Relaxed structures from a DFT study of an O vacancy near the interface of amorphous SiO2 on amorphous InGaZnO4

They can include metastable forms and reference structures, such as a clean host or a free molecule. Learned potentials proposed many of the starting structures, and made any amorphous part.

A reaction's end (Ga20H2In20O149Si35Zn20, charge +2), relaxed in HSE06:
246
Lattice="11 0 0 0 11 0 0 0 26.3236" pbc="T T T"
O 6.883 4.582 0.022
O 4.761 10.338 0.021
Si 9.332 10.11 0.069
O 7.64 9.999 0.16
O 9.784 0.577 0.389
O 6.728 1.927 0.434
Zn 8.86 2.169 0.545
Zn 0.464 5.84 0.544
O 1.569 7.524 0.517
O 4.653 3.797 0.583
Ga 6.281 0.181 0.702
O 2.174 2.529 0.719
O 2.135 10.466 0.822
In 5.402 5.839 0.922
O 9.565 6.077 0.998
O 6.674 7.483 1.097
O 10.015 9.082 1.152
In 8.641 7.632 1.855
Ga 0.925 8.775 1.883
Zn 3.014 3.902 1.963
O 9.079 3.27 2.12
In 1.913 1.046 2.184
O 1.077 4.777 2.164
O 6.037 10.821 2.467
O 4.314 5.458 2.682
Zn 4.6 9.437 2.686
Ga 10.708 3.654 2.815
O 2.712 8.508 2.829
O 10.977 7.556 3.098
O 0.729 10.294 3.139
O 5.985 2.882 3.194
O 0.467 2.063 3.303
O 3.135 2.572 3.449
Zn 7.85 2.551 3.367
O 3.504 10.982 3.364
O 8.152 8.574 3.629
Zn 3.655 7.038 3.737
Ga 5.541 4.551 3.793
Zn 0.816 5.961 3.827
Zn 7.441 10.347 3.781
O 6.997 5.663 3.911
In 5.032 1.248 4.022
Ga 2.239 9.877 4.136
O 8.543 0.92 4.163
O 5.118 8.28 4.251
O 10.362 4.593 4.443
In 10.621 0.655 4.591
Zn 6.838 7.457 4.801
In 9.943 8.222 4.772
O 2.393 6.186 4.949
Ga 2.519 2.212 5.157
O 6.233 10.951 5.247
In 8.414 4.983 5.324
O 1.681 0.581 5.422
O 4.753 4.595 5.462
O 7.305 3.227 5.589
O 2.547 9.066 5.71
O 10.141 9.982 5.729
O 8.599 6.981 5.832
O 4.193 1.865 5.922
Zn 5.091 9.414 5.918
O 0.184 7.132 6.139
O 10.124 1.915 6.236
Zn 10.86 3.715 6.219
Ga 3.127 4.977 6.25
In 7.931 1.262 6.263
O 1.852 3.585 6.257
Ga 1.92 7.543 6.495
Ga 5.659 3.539 6.731
O 6.196 8.012 6.9
O 9.456 4.813 7.253
In 2.006 10.532 7.265
O 3.126 6.428 7.411
O 6.143 1.854 7.519
Ga 9.954 6.685 7.468
O 4.217 10.176 7.513
Zn 9.88 9.961 7.638
Ga 4.514 1 7.674
O 6.534 4.933 7.708
O 7.901 10.675 7.775
O 4.009 3.936 7.933
Zn 5.314 6.582 7.985
Ga 7.434 8.839 7.968
Zn 10.464 1.746 8.239
O 9.166 8.206 8.243
O 1.636 8.648 8.207
O 2.757 1.291 8.319
O 8.573 2.212 8.339
O 0.286 0 8.421
Ga 2.446 3.089 8.517
Ga 7.969 3.988 8.518
O 0.619 3.302 8.832
O 0.325 6.214 8.779
Ga 7.033 1.205 9.158
In 2.236 7.005 9.389
O 4.388 7.565 9.463
O 5.115 0.644 9.594
Ga 10.75 4.731 9.645
In 4.726 9.582 9.639
O 6.786 8.919 9.699
O 6.75 3.098 9.808
Zn 5.021 3.977 9.891
O 8.908 4.897 9.858
Zn 0.877 9.633 9.936
O 3.209 3.109 10.322
O 6.083 5.695 10.698
O 3.186 5.75 10.747
O 2.852 10.116 10.7
O 7.675 0.523 10.777
In 3.125 1.128 10.879
In 8.337 9.488 10.936
O 10.269 10.239 10.865
Ga 7.868 5.757 11.15
O 1.323 8.023 11.127
Ga 4.681 6.727 11.252
O 9.704 2.4 11.412
O 0.344 4.951 11.417
Zn 2.244 4.286 11.547
In 7.672 2.464 11.631
O 8.836 7.267 11.578
Ga 10.553 0.816 11.797
O 1.252 1.504 11.927
O 4.69 8.497 11.999
O 5.67 2.633 12.204
In 0.189 6.854 12.404
O 7.836 4.478 12.531
Zn 10.14 3.886 12.579
In 2.639 8.901 12.642
O 3.59 1.235 12.984
O 7.473 9.39 12.965
O 4.573 5.765 13.159
Ga 5.645 9.441 13.304
Si 5.082 1.686 13.423
O 9.94 10.996 13.429
O 5.934 0.297 13.462
O 2.439 4.196 13.487
O 2.166 6.862 13.478
Zn 8.507 7.774 13.463
In 6.021 4.312 13.597
O 10.349 8.326 13.649
Zn 7.924 0.157 13.794
O 10.019 5.615 13.802
O 1.368 10.033 13.785
In 1.849 2.097 13.896
Si 3.116 5.621 13.945
O 8.236 2.031 14.058
O 10.823 2.813 14.091
Si 10.827 9.799 14.138
O 7.079 7.158 14.512
O 4.218 9.247 14.477
O 5.173 2.709 14.642
Si 9.509 2.429 14.969
Si 9.913 5.205 15.321
O 3.461 5.625 15.541
O 6.575 4.898 15.633
O 9.152 3.867 15.699
O 10.344 9.86 15.701
O 2.158 1.937 15.853
Si 7.193 6.384 15.861
H 8.773 6.209 16.048
Si 4.22 9.731 16.041
O 9.914 1.41 16.141
O 0.169 5.592 16.185
O 5.486 10.72 16.193
H 5.998 4.395 16.266
O 2.887 10.479 16.521
O 7.966 10.789 16.5
Si 9.588 10.916 16.656
O 4.53 8.478 16.997
Si 2.525 0.983 17.064
O 4.652 3.859 17.083
Si 3.612 5.115 17.067
Si 6.581 0.234 17.248
O 6.739 7.025 17.226
O 6.387 1.833 17.429
O 2.155 4.79 17.68
Si 0.67 5.433 17.724
O 3.81 1.516 17.92
Si 5.323 7.467 17.946
Si 5.03 2.546 17.983
O 4.366 6.179 18.025
O 1.33 0.896 18.14
O 10.019 10.693 18.178
O 0.68 6.95 18.267
O 10.617 4.519 18.521
O 6.458 10.548 18.7
Si 0.012 0.672 19.017
O 10.159 2.027 19.239
O 5.82 8.1 19.338
O 5.362 3.074 19.466
O 2.651 8.106 19.601
Si 1.214 7.373 19.728
Si 10.368 3.52 19.783
Si 5.896 9.639 19.909
O 4.362 9.963 20.311
O 0.389 0.02 20.427
O 3.133 3.978 20.468
O 1.383 6.004 20.548
O 0.212 8.39 20.474
O 0.673 3.502 20.713
Si 4.709 3.834 20.724
O 9.106 4.026 20.667
O 5.269 5.347 20.878
Si 3.367 8.825 20.874
Si 1.792 4.561 21.124
O 6.754 9.836 21.24
Si 0.653 9.714 21.323
O 4.092 7.661 21.736
O 2.214 9.556 21.725
O 4.967 2.997 22.068
Si 5.04 6.403 22.085
Si 8.828 3.958 22.265
O 6.501 6.961 22.415
O 7.541 3.043 22.551
O 1.931 4.745 22.707
O 10.842 9.827 22.685
O 8.915 8.057 22.817
Si 6.785 10.386 22.786
O 6.093 0.839 22.916
O 8.573 5.429 22.929
Si 6.125 2.435 23.038
O 10.168 3.43 22.988
O 8.364 10.626 23.084
Si 7.89 6.881 23.192
O 4.384 5.577 23.338
Si 9.454 9.485 23.39
O 6.13 9.359 23.818
Si 2.936 5.081 23.912
O 5.793 2.905 24.55
Si 10.569 3.479 24.559
O 2.382 6.366 24.74
O 0.735 2.398 24.826
O 2.98 3.717 24.793
O 7.62 6.909 24.799
O 9.711 9.43 24.973
O 2.973 0.944 25.112
O 2.833 9.115 25.072
O 10.889 4.97 25.151
O 9.13 3.219 25.299
Si 2.245 2.392 25.424
In 6.22 8.459 25.609
In 8.709 5.289 25.666
Si 2.768 7.61 25.708
Si 3.159 10.505 25.884
Si 5.959 3.245 26.119
O 4.322 7.318 26.184

A reaction's end (Ga20H2In20O149Si35Zn20, charge +2), relaxed in HSE06:
246
Lattice="11 0 0 0 11 0 0 0 26.3236" pbc="T T T"
O 6.888 4.555 0.03
O 7.634 9.979 0.149
Si 9.328 10.088 0.067
O 4.716 10.306 0.086
O 9.778 0.552 0.406
O 6.714 1.904 0.402
Zn 8.848 2.145 0.53
Zn 0.463 5.811 0.545
O 1.572 7.487 0.508
O 4.643 3.781 0.557
Ga 6.271 0.16 0.679
O 2.148 2.497 0.692
O 2.07 10.419 0.788
In 5.415 5.815 0.924
O 9.565 6.036 1.006
O 6.692 7.456 1.116
O 10.012 9.052 1.141
Zn 3.011 3.882 1.917
In 8.663 7.603 1.872
Ga 0.93 8.766 1.853
In 1.871 1.016 2.15
O 9.092 3.218 2.124
O 1.078 4.755 2.171
O 6.04 10.829 2.451
Zn 4.574 9.437 2.617
O 4.316 5.445 2.668
Ga 10.707 3.64 2.826
O 2.688 8.496 2.815
O 10.972 7.524 3.07
O 0.716 10.293 3.107
O 6.015 2.888 3.186
O 0.494 2.068 3.35
O 3.479 10.97 3.297
Zn 7.863 2.494 3.365
O 3.154 2.561 3.387
O 8.178 8.582 3.643
Zn 3.659 7.036 3.71
Ga 5.541 4.548 3.782
Zn 0.826 5.945 3.836
Zn 7.394 10.328 3.793
In 5 1.252 3.943
O 6.999 5.663 3.91
Ga 2.223 9.877 4.119
O 8.549 0.868 4.192
O 5.124 8.287 4.182
O 10.343 4.573 4.453
In 10.624 0.636 4.605
Zn 6.83 7.459 4.779
In 9.976 8.202 4.757
O 2.411 6.196 4.944
Ga 2.491 2.239 5.082
O 6.16 10.97 5.218
In 8.408 4.987 5.316
O 1.715 0.584 5.371
O 4.741 4.616 5.444
O 7.287 3.226 5.619
O 2.613 9.063 5.686
O 10.53 9.881 5.726
O 4.189 1.921 5.844
O 8.619 6.991 5.83
Zn 5.036 9.402 5.865
O 0.219 7.074 6.118
O 1.819 3.598 6.181
Zn 10.835 3.673 6.24
In 7.888 1.258 6.28
O 10.087 1.877 6.267
Ga 3.113 4.971 6.252
Ga 1.944 7.548 6.479
Ga 5.631 3.547 6.696
O 6.178 7.988 6.822
In 1.917 10.512 7.209
O 9.423 4.819 7.266
O 3.17 6.444 7.405
O 8.083 10.523 7.445
Ga 4.422 1.003 7.526
O 6.057 1.844 7.528
Ga 9.992 6.669 7.455
O 4.232 10.177 7.503
Zn 9.954 9.87 7.568
O 6.475 4.951 7.693
Ga 7.475 8.805 7.827
O 3.92 3.917 7.897
Zn 5.288 6.641 7.969
O 2.699 1.261 8.174
O 1.646 8.638 8.189
Zn 10.333 1.684 8.269
O 9.183 8.146 8.262
O 8.44 2.25 8.365
Ga 2.377 3.018 8.499
Ga 7.937 4.064 8.499
O 0.253 10.976 8.458
O 0.39 6.178 8.739
O 0.548 3.247 8.761
Ga 6.749 1.478 9.252
In 2.292 6.988 9.391
O 4.382 7.632 9.489
O 6.805 9.079 9.54
Ga 10.782 4.71 9.601
In 4.718 9.642 9.595
O 4.99 0.72 9.659
Zn 4.842 4.187 9.797
O 6.593 3.281 9.854
O 8.944 4.8 9.901
Zn 0.926 9.643 9.96
O 3.106 3.042 10.292
O 3.44 5.611 10.62
O 6.256 5.946 10.611
O 7.633 0.715 10.671
In 8.338 9.755 10.709
O 2.852 10.137 10.757
O 10.321 10.297 10.928
In 3.215 1.131 10.996
O 1.401 7.99 11.109
Ga 7.958 5.775 11.179
O 0.444 4.948 11.337
Ga 4.796 6.765 11.282
Zn 2.301 4.306 11.533
O 9.745 2.365 11.567
In 7.705 2.603 11.596
O 9.059 7.158 11.628
Ga 10.659 0.815 11.925
O 1.314 1.577 12.123
O 4.767 8.485 12.075
O 5.79 2.527 12.356
In 0.185 6.88 12.376
Zn 10.172 3.95 12.493
O 7.858 4.497 12.552
In 2.722 8.893 12.696
O 7.568 9.545 12.658
O 3.695 1.152 13.079
O 4.668 5.715 13.158
Zn 8.537 7.984 13.293
O 2.257 6.846 13.414
Ga 5.782 9.301 13.448
O 10.014 0.045 13.54
O 2.497 4.204 13.478
Si 5.193 1.583 13.558
O 6.017 0.185 13.705
Zn 8.001 0.203 13.695
O 10.241 5.519 13.747
O 10.371 8.335 13.724
In 6.11 4.23 13.812
O 1.399 10.004 13.808
Si 3.204 5.626 13.934
In 2.038 2.146 13.995
O 8.238 2.073 14.129
Si 10.872 9.797 14.219
O 10.81 3.111 14.431
O 6.891 7.898 14.411
O 4.204 9.208 14.535
O 5.183 2.627 14.764
Si 10.429 4.667 15.078
Si 9.362 2.501 15.172
O 6.728 5.377 15.393
O 3.499 5.645 15.535
Si 6.749 6.891 15.621
O 9.109 4.007 15.78
O 10.373 9.886 15.775
O 2.092 2.191 15.962
O 0.336 5.428 16.119
Si 4.09 9.772 16.069
H 8.801 7.311 16.181
O 9.828 1.426 16.25
H 8.686 6.567 16.292
O 5.468 10.563 16.343
O 2.822 10.718 16.325
O 7.962 10.704 16.629
Si 9.57 10.898 16.743
O 6.397 7.536 16.997
Si 2.517 1.132 17.083
O 4.652 3.847 17.073
Si 3.666 5.098 17.06
O 4.037 8.585 17.164
Si 6.563 0.182 17.333
O 6.403 1.789 17.409
O 2.225 4.78 17.721
Si 0.729 5.378 17.694
O 3.84 1.536 17.93
Si 5.077 2.572 17.951
O 4.38 6.191 18.017
Si 5.057 7.629 17.955
O 1.336 0.967 18.158
O 0.688 6.91 18.218
O 10.064 10.676 18.243
O 10.666 4.476 18.496
O 6.424 10.605 18.831
Si 0.043 0.686 19.059
O 10.15 2.011 19.291
O 5.681 8.156 19.34
O 5.407 3.078 19.449
O 2.639 8.081 19.627
Si 1.191 7.353 19.692
Si 10.39 3.519 19.781
Si 5.821 9.661 19.984
O 0.478 0.019 20.443
O 3.159 4.009 20.446
O 0.182 8.388 20.413
O 4.295 9.976 20.427
O 1.342 5.994 20.534
O 0.699 3.483 20.707
Si 4.734 3.832 20.696
O 9.133 4.053 20.658
O 5.311 5.336 20.889
Si 3.33 8.78 20.929
Si 1.806 4.562 21.102
Si 0.629 9.679 21.313
O 6.704 9.779 21.308
O 4.071 7.61 21.765
O 2.155 9.448 21.797
O 4.965 2.981 22.04
Si 5.045 6.371 22.101
Si 8.827 3.944 22.247
O 6.488 6.964 22.45
O 7.544 3.015 22.511
O 10.774 9.83 22.641
O 1.946 4.744 22.687
O 8.901 8.036 22.828
Si 6.734 10.367 22.835
O 6.065 0.831 22.928
O 8.555 5.402 22.938
Si 6.121 2.428 23.013
O 10.164 3.413 22.976
O 8.311 10.599 23.14
Si 7.885 6.856 23.204
O 4.404 5.529 23.351
Si 9.423 9.469 23.395
Si 2.948 5.037 23.902
O 6.057 9.369 23.88
O 5.802 2.921 24.523
Si 10.562 3.447 24.546
O 0.72 2.354 24.801
O 2.974 3.658 24.762
O 2.4 6.31 24.753
O 7.627 6.886 24.815
O 9.724 9.416 24.971
O 2.959 0.896 25.103
O 2.839 9.067 25.063
O 10.889 4.931 25.153
O 9.121 3.188 25.285
Si 2.229 2.346 25.398
In 6.231 8.415 25.627
In 8.714 5.259 25.667
Si 2.776 7.565 25.706
Si 3.133 10.459 25.88
Si 5.953 3.23 26.097
O 4.33 7.291 26.195
